Relaxed point defects in AgAu3Sc4O8 (R-3m)

Each is one defect in a periodic cell, named by the atoms that it adds and removes. Nearby atoms may have rearranged, and its site needn't be the most stable one. Unless it was free, the lattice is the bulk crystal's, which may come from another functional.

Ag in place of one O atom (Ag5Au12O31Sc16, charge -2, atomic moments summing to 0.8 μB), loosely relaxed in r2SCAN:
64
Lattice="-6.4484 -3.723 6.128 0 7.446 6.128 -6.4484 3.723 -6.128" pbc="T T T"
Sc -9.581 1.89 -3.103
Sc -6.418 7.449 -2.993
O -4.923 2.884 -2.618
O -7.89 2.828 -2.437
O -6.334 5.511 -2.13
Au -3.339 2.873 -0.353
Au -8.46 2.686 -0.051
Au -9.574 0.006 -0.009
Ag -6.429 0.008 0.048
Au -5.864 2.763 0.025
Au -11.209 2.864 0.013
Au -6.391 5.545 -0.044
Ag -3.292 5.628 0.042
Au -8.003 8.339 0.025
Ag -9.51 5.496 0.076
Ag -6.154 10.719 0.354
O -9.449 0.044 2.008
O -3.27 0.031 2.044
O -11.221 2.943 2.036
O -6.394 5.551 2.034
O -8.076 8.229 2.022
O -4.689 8.209 2.011
O -6.379 0.007 2.178
O -1.556 2.891 2.186
O -9.622 5.575 2.154
O -3.141 5.574 2.15
O -7.987 2.786 2.259
O -4.759 2.796 2.332
Sc -11.147 0.997 2.878
Sc -6.391 9.16 2.95
Sc -9.63 -1.817 3.052
Sc -4.795 0.959 3.137
Sc -1.622 1.003 3.05
Sc -9.577 3.73 3.126
Sc -6.369 3.691 3.103
Sc -3.169 3.722 3.125
Sc -11.245 6.54 3.119
Sc -8.006 6.465 3.106
Sc -4.754 6.462 3.107
Sc -6.403 -1.865 3.151
Sc -7.971 0.921 3.204
O -9.708 1.85 4.042
O -6.389 7.42 4.029
O -7.98 -0.968 4.122
O -4.732 -0.96 4.129
O -3.109 1.81 4.127
O -11.23 4.667 4.132
O -9.61 7.471 4.097
O -3.172 7.466 4.1
O -6.398 1.847 4.226
O -7.98 4.67 4.168
O -4.797 4.691 4.182
O -1.528 4.705 4.154
Au -11.171 4.568 6.137
Au -3.199 7.43 6.139
Au -6.407 1.833 6.228
Au -7.983 4.659 6.187
Au -4.789 4.69 6.195
Ag -7.341 -1.867 6.375
O -6.39 1.85 8.237
O -8.004 4.659 8.203
O -4.773 4.667 8.212
Sc -7.987 2.823 9.258
O -6.377 3.709 10.213

Ag in place of one O atom (Ag5Au12O31Sc16, charge -4, atomic moments summing to 0.7 μB), loosely relaxed in r2SCAN:
64
Lattice="-6.4484 -3.723 6.128 0 7.446 6.128 -6.4484 3.723 -6.128" pbc="T T T"
Sc -9.54 1.91 -3.115
Sc -6.414 7.424 -3.004
O -7.753 2.78 -2.772
Sc -8.098 4.714 -2.762
O -4.94 2.825 -2.674
O -6.282 5.516 -2.108
Au -3.364 2.811 -0.155
Au -8.544 3.186 -0.169
Au -5.972 2.818 -0.13
Au -9.535 0.091 0.007
Ag -6.353 0.071 0.005
Au -11.255 2.818 0.001
Au -6.411 5.585 0
Ag -3.349 5.576 0.041
Au -8.005 8.314 -0.006
Au -3.171 -0.033 0.084
Ag -9.671 5.734 0.144
Ag -6.058 10.673 0.22
Ag -0.912 1.743 0.356
O -9.442 0.028 2.016
O -11.225 2.922 2.049
O -8.131 8.114 1.976
O -4.537 8.133 2.009
O -6.377 0.025 2.138
O -3.291 0.077 2.12
O -6.397 5.577 2.095
O -9.618 5.576 2.228
O -3.143 5.574 2.165
O -8.005 2.755 2.302
O -4.794 2.786 2.299
O -1.563 2.799 2.301
Sc -6.332 9.106 2.644
Sc -11.152 0.955 2.852
Sc -6.398 3.68 3.047
Sc -6.391 -1.848 3.104
Sc -9.576 3.693 3.127
Sc -3.195 3.706 3.082
Sc -11.225 6.54 3.146
Sc -9.6 -1.82 3.168
Sc -7.978 0.911 3.201
Sc -4.824 0.964 3.154
Sc -7.997 6.472 3.193
Sc -4.74 6.461 3.183
O -9.73 1.805 4.034
O -6.366 7.487 3.98
O -7.934 -0.975 4.06
O -4.754 -0.979 4.091
O -11.241 4.646 4.137
O -1.523 4.71 4.128
O -9.6 7.521 4.119
O -6.413 1.847 4.238
O -3.247 1.914 4.19
O -7.975 4.65 4.189
O -4.811 4.655 4.178
O -3.136 7.427 4.158
Au -11.116 4.508 6.138
Au -6.412 1.82 6.234
Au -7.982 4.662 6.2
Au -4.781 4.676 6.188
O -6.371 1.838 8.241
O -8.012 4.649 8.209
O -4.734 4.65 8.199
Sc -7.982 2.815 9.239
O -6.372 3.716 10.17

Ag in place of one Sc atom (Ag5Au12O32Sc15, charge -2), relaxed in r2SCAN:
64
Lattice="-6.4484 -3.723 6.128 0 7.446 6.128 -6.4484 3.723 -6.128" pbc="T T T"
O -6.446 3.726 -4.053
O -8.05 2.798 -2.08
O -4.843 2.797 -2.081
O -6.447 5.577 -2.077
Au -8.121 2.755 -0.053
Au -4.77 2.753 -0.055
Au -6.449 5.659 -0.052
O -8.279 2.667 1.933
O -4.61 2.666 1.931
O -6.447 5.837 1.935
O -9.676 -0.031 2.031
O -3.214 -0.032 2.032
O -11.315 2.803 2.034
O -1.577 2.804 2.035
O -8.084 8.397 2.034
O -4.808 8.395 2.034
O -6.446 -0.018 2.083
O -9.688 5.596 2.082
O -3.204 5.596 2.084
Sc -11.273 0.938 3.031
Sc -1.618 0.937 3.032
Sc -6.446 9.299 3.026
Sc -9.67 -1.859 3.059
Sc -3.222 -1.859 3.063
Sc -6.446 -1.848 3.097
Sc -8.041 0.964 3.059
Sc -4.85 0.964 3.055
Sc -9.637 3.723 3.057
Ag -6.443 3.728 3.079
Sc -3.256 3.724 3.058
Sc -11.275 6.511 3.091
Sc -8.043 6.486 3.063
Sc -4.851 6.485 3.063
Sc -1.618 6.511 3.094
O -9.688 1.854 4.037
O -3.206 1.853 4.036
O -6.447 7.466 4.037
O -8.085 -0.947 4.089
O -4.809 -0.946 4.089
O -11.315 4.645 4.087
O -1.579 4.644 4.087
O -9.678 7.481 4.09
O -3.217 7.482 4.089
O -6.446 1.609 4.187
O -8.291 4.785 4.191
O -4.604 4.785 4.192
Ag -6.449 -3.722 6.126
Au -8.057 -0.937 6.126
Au -4.838 -0.936 6.126
Ag -9.671 1.861 6.124
Ag -3.223 1.862 6.123
Au -11.287 4.657 6.124
Au -1.606 4.66 6.124
Au -9.681 7.446 6.125
Ag -6.448 7.445 6.124
Au -3.214 7.446 6.125
Au -6.445 1.782 6.174
Au -8.123 4.69 6.177
Au -4.766 4.691 6.178
O -6.446 1.872 8.199
O -8.048 4.651 8.204
O -4.843 4.652 8.203
Sc -6.446 0.001 9.189
O -6.447 3.724 10.177

Ag in place of one Sc atom (Ag5Au12O32Sc15, charge -1, atomic moments summing to 1 μB), relaxed in r2SCAN:
64
Lattice="-6.4484 -3.723 6.128 0 7.446 6.128 -6.4484 3.723 -6.128" pbc="T T T"
O -6.446 3.725 -4.048
O -8.064 2.802 -2.052
O -4.829 2.804 -2.058
O -6.445 5.581 -2.089
Au -6.447 5.688 -0.07
Au -9.661 0.004 -0.002
Ag -6.449 0.002 -0.003
Au -11.274 2.781 -0.002
Au -8.072 2.791 -0.017
Au -4.811 2.783 -0.026
Au -1.616 2.779 -0.003
O -6.448 5.865 1.915
O -9.66 -0.021 2.033
O -3.225 -0.023 2.033
O -8.124 2.741 1.994
O -4.747 2.725 1.981
O -11.289 2.81 2.033
O -1.598 2.806 2.033
O -8.077 8.415 2.033
O -4.815 8.413 2.033
O -6.445 -0.019 2.086
O -9.676 5.588 2.092
O -3.218 5.587 2.094
Sc -11.271 0.936 3.03
Sc -1.619 0.935 3.035
Sc -8.038 6.515 3.035
Sc -4.859 6.515 3.031
Sc -6.445 -1.865 3.07
Sc -8.032 0.933 3.093
Sc -4.855 0.932 3.088
Sc -9.641 3.728 3.067
Ag -6.447 3.724 3.062
Sc -3.251 3.72 3.055
Sc -11.272 6.514 3.088
Sc -1.622 6.511 3.093
Sc -6.446 9.313 3.051
O -9.674 1.86 4.028
O -3.217 1.859 4.029
O -6.447 7.467 4.035
O -8.077 -0.966 4.089
O -4.815 -0.968 4.09
O -11.294 4.642 4.089
O -1.603 4.637 4.089
O -8.146 4.723 4.142
O -4.768 4.706 4.128
O -9.667 7.471 4.091
O -3.231 7.469 4.091
O -6.443 1.584 4.209
Ag -9.673 1.862 6.125
Ag -3.224 1.863 6.125
Au -11.276 4.67 6.125
Au -8.083 4.667 6.149
Au -4.823 4.66 6.138
Au -1.62 4.668 6.125
Au -3.232 7.445 6.126
Au -6.446 1.763 6.192
O -6.447 1.867 8.212
O -8.063 4.644 8.181
O -4.827 4.646 8.173
Sc -6.446 0.001 9.189
Sc -9.671 5.585 9.189
Sc -3.222 5.585 9.189
O -6.446 3.723 10.169
Ag -6.448 3.724 12.252

Sc in place of one O atom (Ag4Au12O31Sc17, charge +1), loosely relaxed in r2SCAN:
64
Lattice="-6.4484 -3.723 6.128 0 7.446 6.128 -6.4484 3.723 -6.128" pbc="T T T"
O -6.561 3.956 -4.188
Sc -8.061 4.649 -2.685
Sc -6.49 7.507 -2.68
O -4.897 2.792 -2.131
O -8.019 2.705 -1.994
O -6.263 5.546 -1.941
Au -2.482 3.495 -0.087
Ag -6.306 10.522 -0.094
Ag -6.463 0.04 -0.026
Au -5.073 2.705 -0.047
Au -8.047 2.768 0.039
Au -3.088 0.088 0.08
Au -6.327 5.556 0.085
Au -11 2.768 0.658
O -9.641 -0.06 2.027
O -6.41 0.045 2.05
O -4.924 2.729 2.022
O -8.071 8.382 2.02
O -4.787 8.367 2.028
O -3.094 0.057 2.114
O -7.959 2.8 2.06
O -9.615 5.609 2.066
O -6.4 5.565 2.1
O -3.22 5.707 2.109
O -1.325 2.663 2.288
Sc -3.181 3.711 2.709
Sc -11.233 0.865 3.014
Sc -9.534 3.775 3.024
Sc -6.444 9.281 2.975
Sc -9.594 -1.87 3.1
Sc -3.252 -1.842 3.103
Sc -8.015 0.882 3.092
Sc -4.82 0.89 3.12
Sc -8.025 6.539 3.058
Sc -6.371 3.692 3.151
Sc -4.79 6.505 3.152
O -9.741 1.929 3.877
O -7.953 -1.013 3.965
O -3.248 1.946 4.036
O -4.732 4.605 4.038
O -6.436 7.506 4.011
O -4.812 -0.96 4.056
O -11.171 4.627 4.082
O -8.012 4.67 4.087
O -1.704 4.663 4.106
O -9.669 7.445 4.088
O -6.445 1.83 4.163
O -3.171 7.487 4.172
Ag -3.33 1.898 6.116
Ag -9.666 2.309 6.066
Au -11.174 4.596 6.131
Au -4.755 4.617 6.067
Au -1.686 4.605 6.129
Au -8.008 4.678 6.114
Au -9.671 7.444 6.119
Au -6.48 1.712 6.21
Sc -7.075 -1.834 6.774
O -8.051 4.621 8.127
O -4.756 4.627 8.098
O -6.45 1.728 8.264
Sc -4.813 2.794 9.114
Sc -6.381 5.611 9.109
Sc -8.041 2.814 9.185
O -6.394 3.735 10.132

Sc in place of one O atom (Ag4Au12O31Sc17, charge +3), loosely relaxed in r2SCAN:
64
Lattice="-6.4484 -3.723 6.128 0 7.446 6.128 -6.4484 3.723 -6.128" pbc="T T T"
O -6.489 3.909 -4.182
Sc -4.776 4.596 -2.969
Sc -8.088 4.648 -2.803
O -4.88 2.779 -2.059
O -6.365 5.638 -2.057
O -8.012 2.755 -2.015
Au -2.223 3.239 -0.135
Ag -6.325 10.219 -0.108
Au -9.708 0.018 0.016
Ag -6.442 0.029 -0.024
Au -8.055 2.815 0.019
Au -4.976 2.783 -0.007
Au -6.399 5.599 0.006
Au -3.107 0.052 0.056
Au -10.974 2.863 0.761
O -1.442 2.674 1.927
O -9.693 -0.022 2.049
O -4.85 2.791 2.019
O -8.004 2.851 2.042
O -6.411 5.588 2.044
O -8.087 8.394 2.02
O -4.784 8.359 2.013
O -6.426 0.045 2.061
O -3.134 0.042 2.089
O -9.65 5.619 2.126
O -3.187 5.617 2.086
Sc -6.388 -1.813 3.026
Sc -8.033 0.951 2.994
Sc -3.234 3.731 2.978
Sc -6.449 9.271 2.995
Sc -3.262 -1.831 3.123
Sc -4.835 0.897 3.134
Sc -6.397 3.734 3.094
Sc -9.533 3.813 3.137
Sc -0.022 3.801 3.148
Sc -4.806 6.521 3.098
Sc -11.259 6.558 3.072
Sc -8.032 6.557 3.056
O -8.047 -0.904 4.042
O -9.693 1.919 3.98
O -6.422 7.502 4.011
O -4.831 -0.929 4.093
O -6.463 1.877 4.12
O -3.227 1.927 4.063
O -11.253 4.585 4.061
O -4.773 4.64 4.079
O -1.623 4.605 4.078
O -7.984 4.7 4.118
O -9.664 7.47 4.119
O -3.19 7.481 4.146
Ag -9.648 2.08 6.111
Au -11.121 4.467 6.114
Au -1.72 4.52 6.123
Au -4.795 4.642 6.119
Au -8.015 4.684 6.148
Au -6.457 1.847 6.158
Ag -3.288 1.883 6.165
Sc -6.794 -2.132 6.683
O -6.443 1.87 8.21
O -4.802 4.648 8.153
O -8.048 4.656 8.175
Sc -8.042 2.837 9.224
Sc -9.635 5.573 9.177
O -6.442 3.819 10.254

Sc in place of one O atom (Ag4Au12O31Sc17, charge +5), loosely relaxed in r2SCAN:
64
Lattice="-6.4484 -3.723 6.128 0 7.446 6.128 -6.4484 3.723 -6.128" pbc="T T T"
Sc -9.64 1.861 -2.594
O -6.386 5.433 -2.165
O -4.852 2.826 -2.083
O -7.95 2.896 -2.025
Au -7.253 7.666 -0.549
Au -6.329 5.33 -0.079
Ag -12.454 0.328 0.014
Au -3.243 0.412 -0.036
Au -7.994 2.81 0.025
Au -11.248 2.862 0.031
Au -4.818 2.862 -0.022
Ag -9.682 5.529 0.005
Au -9.626 -0.004 0.064
O -6.44 5.567 1.934
O -3.106 -0.108 1.989
O -8.04 2.773 2.044
O -4.788 2.841 2.017
O -4.882 8.463 1.997
O -6.43 0.009 2.076
O -9.623 0.08 2.082
O -11.162 2.738 2.05
O -1.621 2.874 2.133
O -9.66 5.599 2.065
O -8.135 8.508 2.115
O -3.166 5.603 2.194
Sc -12.74 3.654 2.863
Sc -4.846 0.945 2.971
Sc -6.447 3.722 3.009
Sc -8.067 6.512 2.99
Sc -4.829 6.529 2.981
Sc -7.958 0.939 3.141
Sc -9.586 3.772 3.099
Sc -1.742 1.049 3.17
Sc -3.285 3.814 3.196
Sc -1.63 6.6 3.22
Sc -6.43 9.173 3.233
Sc -11.027 1.01 3.291
O -6.449 7.393 4.024
O -8.026 -0.952 4.129
O -4.859 -0.857 4.13
O -6.362 1.889 4.113
O -3.272 1.874 4.056
O -11.26 4.659 4.057
O -8.015 4.703 4.084
O -4.98 4.7 4.069
O -3.31 7.617 4.078
O -9.533 1.934 4.153
O -9.669 7.377 4.162
O -2.257 5.09 4.713
Au -5.209 4.571 6.09
Au -8.103 4.674 6.122
Au -11.199 4.768 6.098
Ag -6.48 7.428 6.12
Au -7.994 -0.902 6.184
Au -6.455 1.834 6.163
Ag -9.53 1.893 6.238
Sc -2.858 5.395 6.741
O -4.59 4.751 8.106
O -6.522 1.824 8.228
O -8.063 4.659 8.157
Sc -4.844 2.794 9.141
Sc -9.652 5.633 9.097
Sc -6.433 5.6 9.16
O -6.388 3.765 10.127

Sc in place of one O atom (Ag4Au12O31Sc17, charge -1), loosely relaxed in r2SCAN:
64
Lattice="-6.4484 -3.723 6.128 0 7.446 6.128 -6.4484 3.723 -6.128" pbc="T T T"
O -6.53 4.077 -4.211
Sc -8.13 4.631 -2.877
Sc -3.293 1.928 -2.75
O -7.824 2.579 -2.518
O -5.2 2.743 -2.538
Sc -6.453 2.132 -1.102
Au -6.366 5.582 -0.905
Au -4.091 2.609 -0.011
Au -11.19 2.846 0.02
Au -8.277 3.709 0.002
Ag -3.49 5.47 -0.012
Au -9.638 0.067 0.065
O -8.162 8.229 1.873
O -4.745 8.306 1.973
O -9.623 -0.023 2.099
O -6.443 0.047 2.119
O -3.234 0.038 2.102
O -11.307 2.873 2.074
O -3.276 5.635 2.074
Sc -6.479 9.468 2.115
O -1.527 2.787 2.181
O -4.931 2.878 2.216
O -6.471 5.644 2.217
O -9.673 5.656 2.169
O -8.027 2.829 2.253
Sc -11.24 0.97 2.938
Sc -3.27 3.751 3.021
Sc -6.454 -1.789 3.097
Sc -8.043 1.004 3.125
Sc -4.859 1.03 3.087
Sc -9.629 3.75 3.092
Sc -6.464 3.797 3.14
Sc -8.027 6.541 3.123
Sc -4.886 6.543 3.079
Sc -11.257 6.572 3.136
O -9.714 1.857 4.022
O -1.623 4.755 4.013
O -4.779 -0.916 4.103
O -3.275 1.952 4.052
O -11.286 4.723 4.094
O -3.215 7.423 4.133
O -6.453 7.677 4.142
O -7.975 -0.868 4.187
O -6.447 1.874 4.191
O -8.118 4.721 4.223
O -4.794 4.724 4.171
O -9.665 7.55 4.16
Ag -6.482 -3.39 6.005
Au -1.663 4.593 6.001
Au -11.237 4.582 6.094
Au -7.828 -0.822 6.249
Au -6.451 1.889 6.19
Ag -3.447 2.166 6.179
Au -8.172 4.701 6.241
Au -4.813 4.682 6.175
Ag -6.456 6.993 6.199
Au -3.182 7.388 6.184
O -6.424 1.914 8.205
O -4.834 4.69 8.195
O -8.153 4.787 8.264
Sc -8.109 2.869 9.104
Sc -6.443 0.106 9.22
Sc -3.209 5.6 9.152
O -6.477 3.762 10.117

Sc in place of one O atom (Ag4Au12O31Sc17, charge -3), loosely relaxed in r2SCAN:
64
Lattice="-6.4484 -3.723 6.128 0 7.446 6.128 -6.4484 3.723 -6.128" pbc="T T T"
O -5.994 3.397 -4.109
Sc -9.581 1.898 -3.094
Sc -6.355 7.354 -2.738
O -6.674 5.301 -2.55
O -7.946 2.96 -2.395
Sc -7.915 4.504 -1.151
Au -4.722 2.812 -0.838
Au -1.816 2.966 -0.064
Ag -6.348 10.565 -0.122
Au -9.632 0.068 0.03
Ag -3.418 5.439 -0.008
Au -6.172 6.239 0.013
Au -8.066 8.33 0.04
Ag -6.371 -0.038 0.081
Au -9.616 2.995 0.213
O -3.152 0.022 1.848
Sc -1.253 0.893 2.007
O -1.625 2.959 1.958
O -9.598 -0.024 2.074
O -6.364 -0.044 2.135
O -4.753 2.779 2.128
O -3.21 5.548 2.095
O -7.966 8.288 2.074
O -4.724 8.335 2.145
O -7.831 2.761 2.203
O -9.53 5.635 2.18
O -6.36 5.52 2.298
O -11.257 2.847 2.367
Sc -4.705 0.922 3.015
Sc -9.519 3.687 2.999
Sc -11.179 0.988 3.062
Sc -7.938 0.958 3.057
Sc -6.326 3.662 3.129
Sc -3.178 3.663 3.055
Sc -4.768 6.442 3.148
Sc -11.176 6.479 3.063
Sc -6.406 9.223 3.112
Sc -7.957 6.445 3.186
Sc -6.302 -1.862 3.327
O -4.636 -0.89 3.915
O -8.071 -0.935 4.046
O -9.537 1.827 4.041
O -3.064 7.422 3.998
O -2.983 1.787 4.056
O -1.606 4.686 4.133
O -6.359 7.435 4.148
O -9.598 7.52 4.122
O -6.305 1.757 4.193
O -7.988 4.602 4.191
O -4.698 4.622 4.204
O -11.113 4.734 4.195
Au -3.172 7.444 5.981
Au -5.717 -1.687 6.182
Au -6.427 1.668 6.205
Ag -3.718 2.038 6.203
Au -7.941 4.641 6.186
Au -10.981 4.715 6.226
Au -4.749 4.68 6.206
O -6.339 1.665 8.228
O -4.756 4.64 8.21
O -7.912 4.66 8.193
Sc -7.956 2.709 9.05
Sc -9.507 5.537 9.088
O -6.4 3.587 10.042

Sc in place of one O atom (Ag4Au12O31Sc17, charge +4, atomic moments summing to 0.5 μB), loosely relaxed in r2SCAN:
64
Lattice="-6.4484 -3.723 6.128 0 7.446 6.128 -6.4484 3.723 -6.128" pbc="T T T"
Sc -9.632 1.862 -2.581
O -6.395 5.464 -2.16
O -4.851 2.82 -2.094
O -7.938 2.904 -2.042
Au -7.214 7.739 -0.539
Au -6.335 5.347 -0.08
Au -3.236 0.466 -0.038
Au -11.268 2.794 0.019
Au -7.982 2.815 0.008
Au -4.831 2.869 -0.03
Ag -9.665 5.495 -0.017
Au -9.667 0 0.051
Ag -12.753 0.173 0.264
O -6.43 5.573 1.942
O -3.15 -0.139 1.987
O -11.161 2.759 2.039
O -8.035 2.774 2.032
O -4.786 2.84 2.017
O -4.828 8.423 1.989
O -6.427 0.007 2.075
O -9.606 0.067 2.068
O -1.621 2.925 2.132
O -9.658 5.601 2.06
O -8.162 8.483 2.117
O -3.16 5.603 2.202
Sc -12.731 3.667 2.864
Sc -4.844 0.942 2.985
Sc -6.445 3.722 2.998
Sc -8.061 6.509 2.999
Sc -4.82 6.532 3.009
Sc -6.421 -1.851 3.062
Sc -7.969 0.939 3.135
Sc -1.688 1.026 3.055
Sc -9.582 3.764 3.092
Sc -6.42 9.226 3.118
Sc -11.076 0.987 3.211
Sc -3.276 3.804 3.211
Sc -1.614 6.603 3.243
O -3.226 1.844 4.017
O -6.448 7.449 3.994
O -8.028 -0.942 4.127
O -4.857 -0.866 4.125
O -9.573 1.909 4.124
O -6.367 1.891 4.117
O -11.24 4.655 4.054
O -8.008 4.694 4.087
O -4.985 4.69 4.084
O -3.294 7.622 4.079
O -9.666 7.374 4.157
O -2.272 5.094 4.724
Au -5.184 4.573 6.105
Au -11.129 4.728 6.093
Au -8.079 4.663 6.13
Ag -6.476 7.445 6.105
Au -8 -0.852 6.182
Au -6.453 1.842 6.172
Ag -9.55 1.884 6.228
Sc -2.836 5.458 6.757
O -4.611 4.746 8.118
O -6.514 1.845 8.243
O -8.039 4.651 8.171
Sc -9.638 5.633 9.093
Sc -4.839 2.808 9.171
O -6.375 3.773 10.197

Sc in place of one O atom (Ag4Au12O31Sc17, charge -2, atomic moments summing to 0.7 μB), loosely relaxed in r2SCAN:
64
Lattice="-6.4484 -3.723 6.128 0 7.446 6.128 -6.4484 3.723 -6.128" pbc="T T T"
O -6.044 3.451 -4.157
Sc -9.584 1.891 -3.068
Sc -6.363 7.356 -2.738
O -6.701 5.3 -2.527
O -7.94 2.971 -2.382
Sc -7.9 4.504 -1.12
Au -4.751 2.797 -0.854
Au -1.796 2.906 -0.072
Au -9.615 -0.002 0.035
Ag -3.39 5.41 0.015
Au -6.16 6.22 -0.011
Au -8.037 8.38 0.032
Au -9.429 2.83 0.315
O -3.183 -0.002 1.853
O -1.644 2.929 1.946
O -9.626 -0.038 2.091
O -6.38 -0.026 2.093
Sc -1.319 0.874 2.057
O -4.751 2.782 2.122
O -3.2 5.532 2.101
O -7.976 8.305 2.066
O -4.721 8.362 2.146
O -7.879 2.793 2.187
O -9.544 5.588 2.169
O -6.366 5.512 2.271
O -11.239 2.837 2.412
Sc -4.724 0.929 3.003
Sc -7.951 0.956 3.036
Sc -11.18 6.478 3.043
Sc -11.191 0.982 3.107
Sc -9.538 3.695 3.131
Sc -6.325 3.667 3.111
Sc -3.189 3.656 3.08
Sc -7.959 6.442 3.148
Sc -4.778 6.442 3.121
Sc -6.414 9.22 3.067
Sc -6.294 -1.853 3.226
O -4.659 -0.887 3.888
O -8.029 -0.941 4.045
O -3.078 7.409 4.002
O -9.527 1.802 4.072
O -2.994 1.758 4.086
O -1.602 4.682 4.127
O -6.369 7.449 4.107
O -9.593 7.492 4.12
O -6.337 1.762 4.174
O -7.967 4.622 4.2
O -4.712 4.623 4.189
O -11.133 4.754 4.202
Ag -12.658 7.056 6
Au -3.192 7.431 5.986
Au -5.608 -1.43 6.15
Au -6.479 1.692 6.192
Ag -3.744 1.888 6.218
Au -7.946 4.646 6.192
Au -4.737 4.644 6.191
Au -11.013 4.746 6.231
Ag -6.359 7.415 6.167
O -6.348 1.68 8.222
O -7.922 4.649 8.198
O -4.736 4.626 8.196
Sc -7.964 2.705 9.071
Sc -9.504 5.529 9.122
O -6.393 3.623 10.07

Sc in place of one Au atom (Ag4Au11O32Sc17, charge +1, atomic moments summing to 0.7 μB), relaxed in r2SCAN:
64
Lattice="-6.4484 -3.723 6.128 0 7.446 6.128 -6.4484 3.723 -6.128" pbc="T T T"
O -6.452 3.728 -4.014
Sc -6.448 1.863 -3.068
Sc -8.064 4.653 -3.056
Sc -3.225 1.861 -3.001
Sc -4.846 4.652 -3.018
O -8.089 2.763 -2.034
O -4.836 2.786 -2.02
O -6.451 5.604 -2.027
Au -11.25 2.694 0.004
Au -8.095 2.699 0.001
Au -4.844 2.783 0.014
Au -1.604 2.785 0.013
Au -6.447 5.578 0
Ag -3.221 5.568 0.004
O -9.671 -0.013 2.011
O -3.224 -0.008 2.034
O -11.29 2.78 2.039
O -8.054 2.782 2.036
O -4.85 2.792 2.046
O -1.597 2.793 2.045
O -6.447 5.567 2.027
O -8.062 8.384 2.019
O -4.806 8.409 2.028
O -6.441 0.003 2.115
O -9.671 5.581 2.085
O -3.223 5.585 2.092
Sc -8.053 6.519 3.023
Sc -4.833 6.518 3.049
Sc -6.448 -1.861 3.064
Sc -8.051 0.93 3.101
Sc -4.833 0.93 3.075
Sc -9.672 3.724 3.063
Sc -6.444 3.723 3.063
Sc -3.224 3.724 3.062
Sc -0.005 3.723 3.064
O -9.672 1.866 4.039
O -3.224 1.862 4.033
O -6.444 7.445 4.009
O -4.808 -0.961 4.098
O -8.062 -0.936 4.106
O -6.447 1.881 4.1
O -11.291 4.669 4.086
O -8.055 4.667 4.089
O -4.852 4.656 4.079
O -1.599 4.655 4.081
O -9.674 7.46 4.118
O -3.226 7.454 4.094
Au -6.448 1.857 6.127
Ag -3.221 1.873 6.121
Au -11.25 4.748 6.121
Au -8.095 4.748 6.124
Au -4.846 4.655 6.111
Au -1.603 4.652 6.113
Ag -12.872 7.445 6.126
Sc -9.678 7.438 6.128
Ag -6.475 7.445 6.126
Au -3.224 7.438 6.128
O -4.834 4.663 8.145
O -6.45 1.843 8.154
O -8.089 4.686 8.159
Sc -4.844 2.797 9.141
Sc -3.224 5.584 9.132
Sc -8.064 2.795 9.182
O -6.453 3.72 10.137

Au in place of one O atom (Ag4Au13O31Sc16, charge +1), loosely relaxed in r2SCAN:
64
Lattice="-6.4484 -3.723 6.128 0 7.446 6.128 -6.4484 3.723 -6.128" pbc="T T T"
O -6.456 3.681 -3.983
Sc -4.835 4.491 -2.742
O -6.448 5.627 -2.051
O -4.836 2.628 -1.98
O -8.068 2.774 -2.045
Au -4.852 2.724 0.048
Au -8.018 2.762 -0.019
Au -1.692 2.811 -0.009
Au -6.434 5.578 0.003
Ag -6.625 10.663 -0.029
Au -9.722 -0.013 0.052
Au -10.712 3.709 0.268
Au -12.039 1.751 0.997
O -3.215 0.002 2.031
O -8.002 2.789 2.019
O -1.685 2.802 2.044
O -6.47 5.563 2.042
O -8.095 8.364 2.043
O -4.844 8.357 1.972
O -9.733 -0.042 2.102
O -6.489 -0.005 2.101
O -4.865 2.792 2.069
O -3.231 5.569 2.069
O -9.625 5.701 2.1
Sc -9.605 3.785 2.945
Sc -8.084 0.921 3.026
Sc -0.091 3.749 3.042
Sc -4.841 6.501 3.032
Sc -6.476 9.249 3.045
Sc -6.431 -1.845 3.144
Sc -3.279 -1.846 3.109
Sc -4.865 0.887 3.093
Sc -1.655 0.924 3.081
Sc -6.444 3.712 3.092
Sc -3.271 3.723 3.06
Sc -8.06 6.536 3.145
O -9.735 1.946 3.943
O -4.835 -0.924 4.046
O -11.292 4.551 3.965
O -6.426 7.436 4.043
O -8.113 -0.934 4.092
O -6.487 1.861 4.096
O -3.235 1.868 4.068
O -8.085 4.632 4.075
O -1.608 4.641 4.091
O -4.86 4.663 4.102
O -3.233 7.436 4.076
O -9.703 7.462 4.143
Au -11.268 4.572 6.042
Ag -9.651 1.919 6.081
Au -6.497 1.876 6.124
Ag -3.045 2.251 6.134
Au -8.078 4.642 6.119
Au -1.634 4.624 6.136
Au -4.865 4.668 6.141
Ag -6.455 7.431 6.141
Au -3.23 7.44 6.12
O -6.478 1.853 8.163
O -4.844 4.643 8.175
O -8.057 4.658 8.154
Sc -9.663 5.538 9.137
Sc -8.075 2.808 9.154
Sc -4.852 2.802 9.194
O -6.467 3.697 10.162
